Relaxed structures: P63/mmc Mg(0001) on I4/m Ti5Se4(100)

12 cells of Mg(0001) on 3 of Ti5Se4(100), with [1-210] along [010]; the film is strained by +2.5% and −3.9% in the plane and +0.3% along its normal. The learned potential PET-MAD placed the film on the substrate, for up to three pairs of terminations. DFT then relaxed up to 6 Å on each side of the interface, with the rest of the substrate held and the rest of the film rigid, and the same atoms of each slab alone.

The interface (Mg60Se36Ti45), relaxed in r2SCAN+rVV10:
141
Lattice="0 9.658 0 -10.4541 0 0 0 0 40.32" pbc="T T F"
Se -8.715 4.248 6.699
Se -5.23 4.248 6.699
Se -1.746 4.248 6.699
Ti -6.974 5.902 7.623
Ti -3.489 5.902 7.623
Ti -0.004 5.902 7.623
Ti -6.973 3.107 8.228
Ti -3.488 3.107 8.228
Ti -0.003 3.107 8.228
Se -8.716 7.446 8.731
Se -5.232 7.446 8.731
Se -1.747 7.446 8.731
Ti -8.715 4.814 9.362
Ti -5.23 4.814 9.362
Ti -1.745 4.814 9.362
Se -8.716 2.139 9.864
Se -5.231 2.139 9.864
Se -1.746 2.139 9.864
Ti -6.974 6.719 10.558
Ti -3.489 6.719 10.558
Ti -0.004 6.719 10.558
Ti -6.973 3.562 11.191
Ti -3.488 3.562 11.191
Ti -0.003 3.562 11.191
Se -6.97 9.093 11.524
Se -3.486 9.093 11.524
Se -0.001 9.093 11.524
Se -8.717 5.388 11.957
Se -5.232 5.388 11.957
Se -1.747 5.388 11.957
Ti -8.711 1.233 12.273
Ti -5.227 1.233 12.273
Ti -1.742 1.233 12.273
Ti -8.712 7.787 12.901
Ti -5.227 7.787 12.901
Ti -1.742 7.787 12.901
Se -6.969 2.633 13.585
Se -3.485 2.633 13.585
Se 0 2.633 13.585
Ti -6.969 0 14.14
Ti -3.485 0 14.14
Ti 0 0 14.14
Se -6.969 7.025 14.696
Se -3.485 7.025 14.696
Se 0 7.025 14.696
Ti -8.712 1.871 15.38
Ti -5.227 1.871 15.38
Ti -1.742 1.871 15.38
Ti -8.712 8.392 16.027
Ti -5.222 8.41 15.994
Ti -1.749 8.393 16.019
Se -8.716 4.284 16.321
Se -5.212 4.275 16.346
Se -1.747 4.287 16.336
Se -6.967 0.544 16.738
Se -0.002 0.54 16.737
Se -3.483 0.552 16.746
Ti -6.994 6.076 17.119
Ti -3.461 6.086 17.113
Ti -0.006 6.109 17.142
Ti -6.955 2.928 17.669
Ti -3.469 2.921 17.718
Ti -0.014 2.929 17.655
Se -5.213 7.496 18.359
Se -8.696 7.505 18.476
Se -1.788 7.522 18.47
Ti -8.73 4.833 18.929
Ti -5.2 4.793 18.979
Ti -1.748 4.839 18.968
Se -8.714 2.137 19.398
Se -5.241 2.111 19.483
Se -1.683 2.191 19.487
Ti -6.756 6.709 20.177
Ti -3.633 6.679 20.199
Ti -0.089 6.777 20.201
Ti -7.104 3.548 20.749
Ti -10.311 3.602 20.742
Ti -3.428 3.381 20.865
Se -8.667 5.537 21.424
Mg -5.574 0.015 21.458
Se -1.767 5.316 21.509
Se -5.235 5.095 21.595
Mg -8.374 8.175 22.341
Mg -8.507 1.492 22.403
Mg -2.966 7.979 23.087
Mg -0.437 9.468 23.099
Mg -3.185 1.362 23.228
Mg -5.776 7.087 23.22
Mg -5.825 2.617 23.328
Mg -0.705 2.923 23.429
Mg -0.216 6.305 23.468
Mg -8.393 4.144 23.564
Mg -3.313 4.64 23.587
Mg -7.427 9.508 25.158
Mg -7.578 6.318 25.694
Mg -10.04 1.403 25.81
Mg -2.287 6.295 25.848
Mg -2.225 9.521 25.777
Mg -4.873 1.372 25.922
Mg -2.347 3.017 25.95
Mg -10.164 4.612 25.929
Mg -5.038 4.669 25.915
Mg -4.876 7.901 25.9
Mg -10.075 7.966 25.879
Mg -7.47 2.917 26.002
Mg -8.275 1.423 28.45
Mg -3.048 1.423 28.45
Mg -5.661 3.033 28.45
Mg -0.434 3.033 28.45
Mg -8.275 4.643 28.45
Mg -3.048 4.643 28.45
Mg -5.661 6.253 28.45
Mg -0.434 6.253 28.45
Mg -8.275 7.862 28.45
Mg -3.048 7.862 28.45
Mg -5.661 9.472 28.45
Mg -0.434 9.472 28.45
Mg -10.127 1.419 31.051
Mg -4.899 1.419 31.051
Mg -7.513 3.029 31.051
Mg -2.286 3.029 31.051
Mg -10.127 4.639 31.051
Mg -4.899 4.639 31.051
Mg -7.513 6.248 31.051
Mg -2.286 6.248 31.051
Mg -10.127 7.858 31.051
Mg -4.899 7.858 31.051
Mg -7.513 9.468 31.051
Mg -2.286 9.468 31.051
Mg -8.265 1.423 33.672
Mg -3.038 1.423 33.672
Mg -5.652 3.033 33.672
Mg -0.424 3.033 33.672
Mg -8.265 4.642 33.672
Mg -3.038 4.642 33.672
Mg -5.652 6.252 33.672
Mg -0.424 6.252 33.672
Mg -8.265 7.862 33.672
Mg -3.038 7.862 33.672
Mg -5.652 9.471 33.672
Mg -0.424 9.471 33.672

The strained slab of P63/mmc Mg(0001) alone (Mg60), relaxed in r2SCAN+rVV10:
60
Lattice="0 9.658 0 -10.4541 0 0 0 0 24" pbc="T T F"
Mg -8.216 1.433 6.783
Mg -2.988 1.433 6.784
Mg -5.601 3.045 6.785
Mg -0.375 3.046 6.781
Mg -8.215 4.655 6.782
Mg -2.99 4.654 6.781
Mg -5.602 6.265 6.786
Mg -0.376 6.262 6.78
Mg -8.215 7.873 6.78
Mg -2.988 7.874 6.788
Mg -5.603 9.483 6.781
Mg -0.377 9.481 6.778
Mg -10.13 1.431 9.398
Mg -4.898 1.432 9.404
Mg -7.514 3.041 9.403
Mg -2.286 3.045 9.404
Mg -10.124 4.651 9.404
Mg -4.901 4.652 9.405
Mg -7.512 6.264 9.404
Mg -2.283 6.262 9.403
Mg -10.126 7.871 9.401
Mg -4.896 7.873 9.405
Mg -7.514 9.48 9.404
Mg -2.281 9.484 9.408
Mg -8.241 1.434 12
Mg -3.014 1.434 12
Mg -5.628 3.044 12
Mg -0.401 3.044 12
Mg -8.241 4.654 12
Mg -3.014 4.654 12
Mg -5.628 6.263 12
Mg -0.401 6.263 12
Mg -8.241 7.873 12
Mg -3.014 7.873 12
Mg -5.628 9.483 12
Mg -0.401 9.483 12
Mg -10.093 1.43 14.601
Mg -4.866 1.43 14.601
Mg -7.479 3.04 14.601
Mg -2.252 3.04 14.601
Mg -10.093 4.65 14.601
Mg -4.866 4.65 14.601
Mg -7.479 6.259 14.601
Mg -2.252 6.259 14.601
Mg -10.093 7.869 14.601
Mg -4.866 7.869 14.601
Mg -7.479 9.479 14.601
Mg -2.252 9.479 14.601
Mg -8.232 1.434 17.222
Mg -3.004 1.434 17.222
Mg -5.618 3.044 17.222
Mg -0.391 3.044 17.222
Mg -8.232 4.653 17.222
Mg -3.004 4.653 17.222
Mg -5.618 6.263 17.222
Mg -0.391 6.263 17.222
Mg -8.232 7.873 17.222
Mg -3.004 7.873 17.222
Mg -5.618 9.482 17.222
Mg -0.391 9.482 17.222
